Relaxed structures: MgSc2N

Films of MgSc2N with (11-20) faces were cut to different thicknesses. Each has the bulk's composition, and bare surfaces. Indices refer to the conventional cell of the ordered crystal (P63/mmc). The in-plane lattice was held at the bulk's, and all atoms relaxed.

The (11-20) surface of MgSc2N (P63/mmc), 4.8 Å film, relaxed in r2SCAN:
24
Lattice="15.7921 0 0 0 5.5964 0 0 0 16.203" pbc="T T F"
Sc 1.158 1.144 6.501
Sc 6.738 1.144 6.501
Sc 9.054 4.453 6.501
Sc 14.634 4.453 6.501
Mg 11.844 0.918 6.581
Mg 3.948 4.679 6.581
N 0 2.798 6.663
N 7.896 2.798 6.663
N 0 0 8.101
N 7.896 0 8.101
Sc 9.151 1.825 8.101
Sc 14.537 1.825 8.101
Mg 3.948 1.855 8.101
Mg 11.844 3.741 8.101
Sc 1.255 3.771 8.101
Sc 6.641 3.771 8.101
N 0 2.798 9.54
N 7.896 2.798 9.54
Mg 11.844 0.918 9.622
Mg 3.948 4.679 9.622
Sc 1.158 1.144 9.702
Sc 6.738 1.144 9.702
Sc 9.054 4.453 9.702
Sc 14.634 4.453 9.702

The (11-20) surface of MgSc2N (P63/mmc), 4.8 Å film, relaxed in PBEsol:
24
Lattice="15.7066 0 0 0 5.5478 0 0 0 16.203" pbc="T T F"
Sc 1.139 1.11 6.526
Sc 6.714 1.11 6.526
Sc 8.993 4.438 6.526
Sc 14.567 4.438 6.526
Mg 11.78 0.968 6.571
Mg 3.927 4.58 6.571
N 0 2.774 6.655
N 7.853 2.774 6.655
N 0 0 8.101
N 7.853 0 8.101
Mg 3.927 1.791 8.101
Sc 9.097 1.829 8.101
Sc 14.462 1.829 8.101
Sc 1.244 3.719 8.101
Sc 6.609 3.719 8.101
Mg 11.78 3.757 8.101
N 0 2.774 9.548
N 7.853 2.774 9.548
Mg 11.78 0.968 9.632
Mg 3.927 4.58 9.632
Sc 1.139 1.11 9.677
Sc 6.714 1.11 9.677
Sc 8.993 4.438 9.677
Sc 14.567 4.438 9.677

The (11-20) surface of MgSc2N (P63/mmc), 6.4 Å film, relaxed in r2SCAN:
32
Lattice="15.7921 0 0 0 5.5964 0 0 0 17.8044" pbc="T T F"
Sc 1.14 1.154 6.484
Sc 6.756 1.154 6.484
Sc 9.036 4.443 6.484
Sc 14.652 4.443 6.484
Mg 11.844 0.835 6.668
N 0 2.798 6.727
N 7.896 2.798 6.727
Mg 3.948 4.762 6.668
N 0 0 7.951
N 7.896 0 7.951
Mg 3.948 1.899 8.011
Mg 11.844 3.697 8.011
Sc 9.147 1.856 8.169
Sc 14.541 1.856 8.169
Sc 1.251 3.74 8.169
Sc 6.645 3.74 8.169
Sc 1.251 0.942 9.636
Sc 6.645 0.942 9.636
Sc 9.147 4.654 9.636
Sc 14.541 4.654 9.636
Mg 11.844 0.899 9.793
Mg 3.948 4.697 9.793
N 0 2.798 9.853
N 7.896 2.798 9.853
N 0 0 11.077
N 7.896 0 11.077
Mg 3.948 1.964 11.136
Mg 11.844 3.633 11.136
Sc 9.036 1.644 11.32
Sc 14.652 1.644 11.32
Sc 1.14 3.952 11.32
Sc 6.756 3.952 11.32

The (11-20) surface of MgSc2N (P63/mmc), 6.4 Å film, relaxed in PBEsol:
32
Lattice="15.7066 0 0 0 5.5478 0 0 0 17.8044" pbc="T T F"
Sc 1.13 1.134 6.508
Sc 6.724 1.134 6.508
Sc 8.983 4.414 6.508
Sc 14.577 4.414 6.508
Mg 11.78 0.878 6.661
N 0 2.774 6.7
N 7.853 2.774 6.7
Mg 3.927 4.67 6.661
N 0 0 7.974
N 7.853 0 7.974
Mg 3.927 1.851 8.013
Mg 11.78 3.696 8.013
Sc 9.083 1.855 8.18
Sc 14.477 1.855 8.18
Sc 1.229 3.693 8.18
Sc 6.624 3.693 8.18
Sc 1.229 0.919 9.624
Sc 6.624 0.919 9.624
Sc 9.083 4.629 9.624
Sc 14.477 4.629 9.624
Mg 11.78 0.923 9.791
N 0 2.774 9.83
N 7.853 2.774 9.83
Mg 3.927 4.625 9.791
N 0 0 11.104
N 7.853 0 11.104
Mg 3.927 1.896 11.143
Mg 11.78 3.652 11.143
Sc 8.983 1.64 11.296
Sc 14.577 1.64 11.296
Sc 1.13 3.908 11.296
Sc 6.724 3.908 11.296

The (11-20) surface of MgSc2N (P63/mmc), 8.0 Å film, relaxed in r2SCAN:
40
Lattice="15.7921 0 0 0 5.5964 0 0 0 19.4059" pbc="T T F"
Sc 1.15 1.145 6.467
Sc 6.746 1.145 6.467
Sc 9.046 4.451 6.467
Sc 14.642 4.451 6.467
Mg 11.844 0.842 6.599
Mg 3.948 4.755 6.599
N 0 2.798 6.687
N 7.896 2.798 6.687
N 0 0 7.939
N 7.896 0 7.939
Sc 9.122 1.841 8.134
Sc 14.566 1.841 8.134
Mg 3.948 1.883 8.083
Mg 11.844 3.714 8.083
Sc 1.226 3.755 8.134
Sc 6.67 3.755 8.134
Sc 1.218 0.905 9.703
Sc 6.678 0.905 9.703
Mg 11.844 0.899 9.703
N 0 2.798 9.703
N 7.896 2.798 9.703
Mg 3.948 4.697 9.703
Sc 9.114 4.692 9.703
Sc 14.574 4.692 9.703
Sc 9.122 1.841 11.272
Sc 14.566 1.841 11.272
Mg 3.948 1.883 11.323
Mg 11.844 3.714 11.323
Sc 1.226 3.755 11.272
Sc 6.67 3.755 11.272
N 0 0 11.466
N 7.896 0 11.466
N 0 2.798 12.719
N 7.896 2.798 12.719
Mg 11.844 0.842 12.807
Mg 3.948 4.755 12.807
Sc 1.15 1.145 12.939
Sc 6.746 1.145 12.939
Sc 9.046 4.451 12.939
Sc 14.642 4.451 12.939

The (11-20) surface of MgSc2N (P63/mmc), 8.0 Å film, relaxed in PBEsol:
40
Lattice="15.7066 0 0 0 5.5478 0 0 0 19.4059" pbc="T T F"
Sc 1.14 1.123 6.509
Sc 6.714 1.123 6.509
Sc 8.993 4.425 6.509
Sc 14.567 4.425 6.509
Mg 11.78 0.871 6.605
Mg 3.927 4.677 6.605
N 0 2.774 6.686
N 7.853 2.774 6.686
N 0 0 7.973
N 7.853 0 7.973
Mg 3.927 1.849 8.094
Mg 11.78 3.699 8.094
Sc 9.066 1.834 8.151
Sc 14.494 1.834 8.151
Sc 1.213 3.713 8.151
Sc 6.64 3.713 8.151
Sc 1.203 0.902 9.703
Sc 6.65 0.902 9.703
Mg 11.78 0.901 9.703
N 0 2.774 9.703
N 7.853 2.774 9.703
Mg 3.927 4.647 9.703
Sc 9.056 4.646 9.703
Sc 14.504 4.646 9.703
Mg 3.927 1.849 11.312
Sc 9.066 1.834 11.255
Sc 14.494 1.834 11.255
Sc 1.213 3.713 11.255
Sc 6.64 3.713 11.255
Mg 11.78 3.699 11.312
N 0 0 11.433
N 7.853 0 11.433
N 0 2.774 12.72
N 7.853 2.774 12.72
Mg 11.78 0.871 12.801
Mg 3.927 4.677 12.801
Sc 1.14 1.123 12.897
Sc 6.714 1.123 12.897
Sc 8.993 4.425 12.897
Sc 14.567 4.425 12.897
